Relaxed point defects in W2Si5MoGe (I4mm)

Each is one defect in a periodic cell, named by the atoms that it adds and removes. Nearby atoms may have rearranged, and its site needn't be the most stable one. Unless it was free, the lattice is the bulk crystal's, which may come from another functional.

One interstitial H atom (Ge4HMo4Si20W8), relaxed in r2SCAN with the lattice free:
37
Lattice="-6.4699 0.0014 0.0011 0.0014 -6.4786 -0.0011 -1.6198 1.622 11.8127" pbc="T T T"
W -0.009 -3.268 0.008
W -0.01 -0.026 0.008
Si -4.823 -4.885 1.262
Si -1.665 -4.886 1.262
Si -4.837 -1.646 1.267
Si -1.652 -1.646 1.266
Si -6.478 -3.397 2.566
Si -3.244 -3.264 2.602
Si -3.244 -0.027 2.602
Si -6.479 0.108 2.566
H -6.48 -1.643 3.007
Mo -4.86 -4.884 3.893
Mo -1.627 -4.885 3.892
Mo -4.856 -1.645 3.898
Mo -1.633 -1.645 3.898
Si -6.479 -3.277 5.193
Si -3.244 -3.263 5.181
Si -6.48 -0.011 5.194
Si -3.245 -0.027 5.181
Si -4.858 -4.884 6.5
Si -1.63 -4.885 6.499
Si -4.862 -1.644 6.501
Si -1.627 -1.646 6.5
W -6.479 -3.265 7.786
W -3.245 -3.266 7.785
W -6.481 -0.024 7.787
W -3.245 -0.024 7.786
Si -4.862 -4.884 9.06
Si -1.627 -4.884 9.057
Si -4.863 -1.644 9.06
Si -1.628 -1.645 9.057
Ge -6.486 -3.265 10.46
Ge -3.241 -3.265 10.459
Ge -6.487 -0.026 10.463
Ge -3.241 -0.026 10.462
W -4.864 -1.642 11.806
W -4.864 1.593 11.807
